Relaxed structures from a DFT study of Hf(NMe2)4 adsorbed on amorphous HfO2 with 6.7 F per nm²

They can include metastable forms and reference structures, such as a clean host or a free molecule. Learned potentials proposed many of the starting structures, and made any amorphous part.

A slab (C8F8H30Hf29N4O55), relaxed in r2SCAN+rVV10 with the first 49 atoms held:
134
Lattice="11.0452 0 0 -0.3012 10.8186 0 0 0 37" pbc="T T F"
H 3.936 6.808 5
O 4.146 7.473 5.655
H 0.503 1.544 6.021
H 2.618 3.776 6.006
O 1.034 0.885 6.479
O 1.971 3.436 6.627
H 6.892 8.544 6.691
O 1.544 9.102 6.869
O 9.528 8.735 7.066
Hf 3.057 7.979 7.209
H 4.377 10.627 7.22
O 2.018 6.307 7.3
O 4.565 9.685 7.311
O 6.901 8.257 7.61
Hf -0.088 9.996 7.559
O 10.165 4.413 7.75
Hf 2.333 1.742 7.914
O 4.261 1.958 7.916
Hf 1.026 4.792 7.981
H 6.879 6.044 7.958
O 9.872 0.572 8.287
O 6.962 5.309 8.578
O 7.571 2.533 8.751
Hf 8.725 8.243 8.782
O 1.72 0.124 8.932
Hf 5.617 9.168 9.042
O 1.548 3.061 9.13
Hf 8.717 4.309 9.109
O 3.958 7.954 9.117
Hf 5.618 2.347 9.356
O 9.403 6.454 9.389
O 10.53 9.066 9.431
O 5.564 0.263 9.567
Hf 8.797 1.012 9.78
O 7.66 9.826 9.836
O 0.983 5.385 9.872
O 5.046 4.194 9.951
O 6.887 7.56 9.973
O 9.74 2.813 10.215
Hf 6.206 5.764 10.69
O 1.466 8.172 10.661
Hf 0.733 10.249 10.7
Hf -0.152 6.857 10.828
Hf 0.517 3.438 10.92
O 7.726 4.499 10.956
O 4.279 2.079 11.061
O 6.846 1.814 11.203
Hf 3.387 7.977 11.179
O 5.192 9.052 11.168
O 9.971 0.176 11.236
O 0.993 1.501 11.344
O 4.185 6.147 11.37
O 10.292 5.045 11.602
O 2.79 10.194 11.577
Hf 5.168 0.311 11.667
Hf 4.031 3.949 11.821
O 9.4 8.116 11.808
Hf 7.377 8.732 11.752
O 2.046 4.109 12.185
O 6.859 6.849 12.387
Hf 7.373 3.17 12.622
O 6.693 10.461 12.568
O 5.772 4.386 12.671
O 0.429 9.889 12.712
O 0.402 6.854 12.923
Hf 10.739 1.067 12.96
O -0.055 3.149 13.228
O 2.962 8.106 13.236
O 8.8 1.772 13.283
O 4.426 0.188 13.566
O 3.785 2.777 13.582
Hf 10.298 5.122 13.583
O 8.312 4.731 13.741
Hf 10.135 8.598 13.743
Hf 2.233 10.12 13.721
O 7.898 8.657 13.935
O 1.508 1.199 14.019
Hf 1.905 3.301 14.119
O 6.461 1.897 14.189
Hf 7.514 6.614 14.228
Hf 7.872 0.249 14.266
O 9.56 10.499 14.277
O 3.293 5.251 14.38
Hf 1.88 6.87 14.397
O 9.501 6.805 14.625
F 5.504 7.196 14.741
O 0.834 5.023 14.847
O 0.923 8.613 14.869
Hf 4.613 1.627 15.008
H 9.276 2.931 15.508
F 6.033 10.546 15.644
F 2.928 10.79 15.589
F 5.167 3.669 15.69
Hf 4.633 5.619 15.738
F 2.792 2.675 15.894
F 6.793 5.598 15.902
F 3.163 7.154 16.046
H 10.712 1.022 16.244
H 7.66 3.064 16.181
N 8.591 1.157 16.442
C 8.648 2.629 16.355
C 9.909 0.68 16.906
H 9.648 10.41 16.913
H 5.34 8.412 17.171
N 5.039 1.353 17.335
H 9.083 3.061 17.262
H 4.142 10.116 17.38
F 4.336 5.482 17.624
H 6.67 7.309 17.569
Hf 6.992 0.446 17.662
H 10.118 1.054 17.917
C 6.108 8.187 17.914
C 4.323 0.214 17.957
H 3.248 0.406 18.009
H 3.749 2.902 18.009
H 5.45 3.343 17.964
N 7 9.315 18.1
C 4.762 2.532 18.182
H 8.8 8.211 18.25
H 7.605 3.284 18.775
H 5.605 7.893 18.846
C 8.193 8.92 18.831
H 4.675 0.051 18.992
H 8.818 9.784 19.066
H 4.864 2.272 19.241
N 7.417 1.296 19.468
C 7.671 2.707 19.698
H 7.938 8.431 19.782
H 8.671 2.871 20.124
H 6.942 3.134 20.4
H 6.852 10.357 20.599
C 7.395 0.592 20.739
H 8.363 0.658 21.257
H 6.639 1.024 21.411

A slab (C8F8H30Hf29N4O55), relaxed in r2SCAN+rVV10 with the first 49 atoms held:
134
Lattice="11.0452 0 0 -0.3012 10.8186 0 0 0 37" pbc="T T F"
H 3.936 6.808 5
O 4.146 7.473 5.655
H 0.503 1.544 6.021
H 2.618 3.776 6.006
O 1.034 0.885 6.479
O 1.971 3.436 6.627
H 6.892 8.544 6.691
O 1.544 9.102 6.869
O 9.528 8.735 7.066
Hf 3.057 7.979 7.209
H 4.377 10.627 7.22
O 2.018 6.307 7.3
O 4.565 9.685 7.311
O 6.901 8.257 7.61
Hf -0.088 9.996 7.559
O 10.165 4.413 7.75
Hf 2.333 1.742 7.914
O 4.261 1.958 7.916
Hf 1.026 4.792 7.981
H 6.879 6.044 7.958
O 9.872 0.572 8.287
O 6.962 5.309 8.578
O 7.571 2.533 8.751
Hf 8.725 8.243 8.782
O 1.72 0.124 8.932
Hf 5.617 9.168 9.042
O 1.548 3.061 9.13
Hf 8.717 4.309 9.109
O 3.958 7.954 9.117
Hf 5.618 2.347 9.356
O 9.403 6.454 9.389
O 10.53 9.066 9.431
O 5.564 0.263 9.567
Hf 8.797 1.012 9.78
O 7.66 9.826 9.836
O 0.983 5.385 9.872
O 5.046 4.194 9.951
O 6.887 7.56 9.973
O 9.74 2.813 10.215
Hf 6.206 5.764 10.69
O 1.466 8.172 10.661
Hf 0.733 10.249 10.7
Hf -0.152 6.857 10.828
Hf 0.517 3.438 10.92
O 7.726 4.499 10.956
O 4.279 2.079 11.061
O 6.846 1.814 11.203
Hf 3.387 7.977 11.179
O 5.192 9.052 11.168
O 9.974 0.175 11.236
O 0.995 1.501 11.341
O 4.185 6.147 11.368
O 10.292 5.046 11.603
O 2.793 10.194 11.58
Hf 5.17 0.31 11.669
Hf 4.032 3.95 11.819
O 9.403 8.112 11.803
Hf 7.376 8.732 11.752
O 2.048 4.111 12.183
O 6.847 6.852 12.394
Hf 7.372 3.172 12.619
O 6.696 10.464 12.56
O 5.769 4.384 12.674
O 0.431 9.888 12.71
O 0.402 6.854 12.925
Hf 10.745 1.07 12.959
O -0.052 3.152 13.227
O 2.966 8.101 13.238
O 8.806 1.785 13.268
O 4.436 0.175 13.577
O 3.787 2.776 13.583
Hf 10.294 5.124 13.584
O 8.306 4.742 13.733
Hf 10.138 8.595 13.736
Hf 2.232 10.114 13.721
O 7.908 8.66 13.918
O 1.513 1.202 14.01
Hf 1.903 3.304 14.116
O 6.452 1.884 14.198
Hf 7.512 6.62 14.233
Hf 7.89 0.26 14.254
O 9.572 10.499 14.28
O 3.301 5.245 14.382
Hf 1.885 6.865 14.399
O 9.5 6.808 14.629
O 0.836 5.025 14.845
F 5.509 7.207 14.784
O 0.93 8.61 14.866
Hf 4.596 1.623 15.009
H 9.329 3.017 15.531
F 2.908 10.797 15.584
F 5.159 3.646 15.739
Hf 4.636 5.607 15.749
F 6.155 10.49 15.682
F 2.783 2.677 15.89
F 6.788 5.578 15.896
H 7.644 3.097 16.029
F 3.155 7.127 16.063
H 10.726 1.114 16.24
C 8.62 2.69 16.302
N 8.6 1.219 16.37
H 8.252 9.04 16.581
C 9.912 0.798 16.904
H 9.685 10.532 16.99
H 7.214 7.712 17.11
H 8.942 3.122 17.256
H 4.379 9.944 17.292
N 5.002 1.254 17.356
C 7.85 8.538 17.466
F 4.375 5.482 17.644
Hf 7.037 0.515 17.66
H 3.32 0.055 17.896
H 10.083 1.242 17.893
C 4.109 10.817 17.889
H 4.933 3.288 17.982
H 8.7 8.089 18
H 3.413 2.42 18.134
C 4.498 2.329 18.235
N 7.1 9.45 18.304
H 6.997 3.467 18.566
H 4.427 10.663 18.934
H 5.735 8.014 19.064
N 7.541 1.568 19.328
H 4.729 2.106 19.283
C 6.473 8.754 19.409
C 7.409 3.009 19.467
H 8.384 3.476 19.663
H 7.221 8.218 20.011
H 5.966 9.457 20.073
H 6.745 3.274 20.302
H 8.012 10.764 20.427
C 8.158 1.019 20.526
H 9.136 1.487 20.711
H 7.54 1.204 21.416

A slab (C8F8H30Hf29N4O55), relaxed in r2SCAN+rVV10 with the first 49 atoms held:
134
Lattice="11.0452 0 0 -0.3012 10.8186 0 0 0 37" pbc="T T F"
H 3.936 6.808 5
O 4.146 7.473 5.655
H 0.503 1.544 6.021
H 2.618 3.776 6.006
O 1.034 0.885 6.479
O 1.971 3.436 6.627
H 6.892 8.544 6.691
O 1.544 9.102 6.869
O 9.528 8.735 7.066
Hf 3.057 7.979 7.209
H 4.377 10.627 7.22
O 2.018 6.307 7.3
O 4.565 9.685 7.311
O 6.901 8.257 7.61
Hf -0.088 9.996 7.559
O 10.165 4.413 7.75
Hf 2.333 1.742 7.914
O 4.261 1.958 7.916
Hf 1.026 4.792 7.981
H 6.879 6.044 7.958
O 9.872 0.572 8.287
O 6.962 5.309 8.578
O 7.571 2.533 8.751
Hf 8.725 8.243 8.782
O 1.72 0.124 8.932
Hf 5.617 9.168 9.042
O 1.548 3.061 9.13
Hf 8.717 4.309 9.109
O 3.958 7.954 9.117
Hf 5.618 2.347 9.356
O 9.403 6.454 9.389
O 10.53 9.066 9.431
O 5.564 0.263 9.567
Hf 8.797 1.012 9.78
O 7.66 9.826 9.836
O 0.983 5.385 9.872
O 5.046 4.194 9.951
O 6.887 7.56 9.973
O 9.74 2.813 10.215
Hf 6.206 5.764 10.69
O 1.466 8.172 10.661
Hf 0.733 10.249 10.7
Hf -0.152 6.857 10.828
Hf 0.517 3.438 10.92
O 7.726 4.499 10.956
O 4.279 2.079 11.061
O 6.846 1.814 11.203
Hf 3.387 7.977 11.179
O 5.192 9.052 11.168
O 9.97 0.176 11.24
O 0.993 1.501 11.343
O 4.185 6.147 11.368
O 10.293 5.045 11.603
O 2.79 10.193 11.578
Hf 5.171 0.311 11.668
Hf 4.031 3.949 11.821
O 9.402 8.113 11.803
Hf 7.376 8.732 11.752
O 2.047 4.108 12.184
O 6.85 6.85 12.394
Hf 7.371 3.172 12.62
O 6.695 10.463 12.56
O 5.77 4.386 12.674
O 0.429 9.889 12.711
O 0.402 6.854 12.924
Hf 10.743 1.068 12.963
O -0.052 3.15 13.232
O 2.965 8.102 13.237
O 8.806 1.783 13.279
O 4.43 0.179 13.569
O 3.786 2.773 13.583
Hf 10.297 5.124 13.584
O 8.31 4.738 13.736
Hf 10.136 8.596 13.737
Hf 2.233 10.116 13.72
O 7.905 8.66 13.917
O 1.514 1.198 14.014
Hf 1.905 3.302 14.119
O 6.451 1.89 14.184
Hf 7.513 6.618 14.233
Hf 7.882 0.258 14.255
O 9.567 10.499 14.285
O 3.297 5.246 14.375
Hf 1.882 6.868 14.398
O 9.5 6.808 14.627
O 0.836 5.024 14.847
F 5.51 7.208 14.782
O 0.927 8.611 14.867
Hf 4.603 1.62 15.008
H 9.081 3.038 15.551
F 6.087 10.516 15.645
F 2.925 10.79 15.586
F 5.151 3.648 15.716
Hf 4.632 5.608 15.741
F 2.784 2.669 15.893
F 6.784 5.563 15.886
F 3.156 7.131 16.057
H 10.689 1.226 16.228
H 7.461 2.993 16.212
N 8.565 1.168 16.408
C 8.482 2.642 16.379
H 8.317 9.117 16.634
H 7.233 7.738 16.846
C 9.916 0.824 16.894
H 9.771 10.565 16.929
H 8.867 3.074 17.309
N 5.023 1.296 17.369
C 7.803 8.511 17.388
H 4.247 10.019 17.38
F 4.365 5.483 17.634
Hf 6.994 0.422 17.666
C 4.331 0.112 17.94
H 3.247 0.243 17.922
H 10.079 1.237 17.897
H 5.22 3.323 17.98
H 8.577 7.995 17.974
H 3.585 2.687 18.079
C 4.64 2.44 18.222
N 6.927 9.311 18.215
H 5.51 7.785 18.626
H 7.217 3.331 18.794
H 4.323 10.797 18.995
C 6.179 8.489 19.143
H 4.801 2.197 19.278
N 7.512 1.329 19.418
C 7.54 2.761 19.665
H 6.854 7.893 19.773
H 5.571 9.106 19.806
H 8.554 3.096 19.928
H 6.88 3.036 20.5
H 7.674 10.376 20.459
C 7.953 0.634 20.619
H 8.963 0.956 20.911
H 7.289 0.849 21.469

A slab (C8F8H30Hf29N4O55), relaxed in r2SCAN+rVV10 with the first 49 atoms held:
134
Lattice="11.0452 0 0 -0.3012 10.8186 0 0 0 37" pbc="T T F"
H 3.936 6.808 5
O 4.146 7.473 5.655
H 0.503 1.544 6.021
H 2.618 3.776 6.006
O 1.034 0.885 6.479
O 1.971 3.436 6.627
H 6.892 8.544 6.691
O 1.544 9.102 6.869
O 9.528 8.735 7.066
Hf 3.057 7.979 7.209
H 4.377 10.627 7.22
O 2.018 6.307 7.3
O 4.565 9.685 7.311
O 6.901 8.257 7.61
Hf -0.088 9.996 7.559
O 10.165 4.413 7.75
Hf 2.333 1.742 7.914
O 4.261 1.958 7.916
Hf 1.026 4.792 7.981
H 6.879 6.044 7.958
O 9.872 0.572 8.287
O 6.962 5.309 8.578
O 7.571 2.533 8.751
Hf 8.725 8.243 8.782
O 1.72 0.124 8.932
Hf 5.617 9.168 9.042
O 1.548 3.061 9.13
Hf 8.717 4.309 9.109
O 3.958 7.954 9.117
Hf 5.618 2.347 9.356
O 9.403 6.454 9.389
O 10.53 9.066 9.431
O 5.564 0.263 9.567
Hf 8.797 1.012 9.78
O 7.66 9.826 9.836
O 0.983 5.385 9.872
O 5.046 4.194 9.951
O 6.887 7.56 9.973
O 9.74 2.813 10.215
Hf 6.206 5.764 10.69
O 1.466 8.172 10.661
Hf 0.733 10.249 10.7
Hf -0.152 6.857 10.828
Hf 0.517 3.438 10.92
O 7.726 4.499 10.956
O 4.279 2.079 11.061
O 6.846 1.814 11.203
Hf 3.387 7.977 11.179
O 5.192 9.052 11.168
O 9.984 0.174 11.249
O 1.013 1.481 11.354
O 4.197 6.11 11.373
Hf 5.158 0.277 11.624
O 10.308 5.04 11.599
O 2.752 10.153 11.55
O 9.399 8.094 11.768
Hf 7.417 8.782 11.784
Hf 4.118 3.988 11.919
O 2.14 3.956 12.115
O 6.754 6.938 12.43
O 6.619 10.512 12.545
Hf 7.49 3.031 12.574
O 5.95 4.496 12.763
O 0.395 9.895 12.77
Hf 10.822 1.04 12.984
O 0.34 6.903 13.001
O 8.884 1.648 13.203
O -0.021 3.134 13.163
O 3.021 8.116 13.232
O 4.361 0.147 13.482
Hf 10.246 5.129 13.563
O 8.057 9.044 13.792
Hf 2.204 10.069 13.755
O 3.941 2.864 13.895
O 8.407 4.327 13.87
Hf 10.054 8.528 13.883
O 3.303 5.255 14.011
Hf 7.118 5.914 14.048
O 1.609 1.264 14.088
O 6.532 1.913 14.058
Hf 1.899 3.35 14.069
O 9.031 6.666 14.195
Hf 7.948 0.208 14.269
Hf 1.951 6.83 14.358
O 9.777 10.595 14.622
O 0.793 5.037 14.76
Hf 4.847 1.386 14.932
O 1.083 8.634 14.896
F 5.452 6.611 15.07
F 6.32 4.47 15.45
F 5.956 10.639 15.479
H 10.497 1.91 15.714
H 9.159 3.064 15.669
F 3.103 10.809 15.669
Hf 4.306 4.83 15.771
F 2.56 3.702 16.05
H 7.855 7.09 16.136
C 9.577 2.22 16.229
F 2.904 6.504 16.153
H 7.492 8.81 16.221
N 8.6 1.114 16.33
N 9.581 8.319 16.265
F 4.765 2.785 16.46
H 10.025 6.271 16.577
C 8.183 8.045 16.586
H 0.368 7.364 16.753
H 7.13 2.526 16.885
C 10.346 7.258 16.935
Hf 9.839 10.422 16.865
H 9.86 2.583 17.227
C 7.577 1.603 17.266
H 6.793 0.867 17.415
H 2.576 1.465 17.394
H 1.02 2.29 17.38
H 2.263 9.689 17.437
N 0.902 0.192 17.473
F 4.645 5.329 17.58
H 8.039 7.916 17.66
C 1.557 1.438 17.791
H 10.178 7.28 18.02
H 0.746 8.957 17.956
C 1.344 9.872 17.999
H 8.016 1.823 18.246
H 7.026 9.774 18.241
N 9.034 10.232 18.757
H 1.627 1.578 18.881
C 7.661 9.915 19.114
H 1.599 10.026 19.057
H 7.604 8.998 19.718
H 7.215 10.719 19.718
H -0.261 10.797 19.797
C 9.759 10.494 19.993
H 9.574 0.477 20.568
H 9.779 9.606 20.642
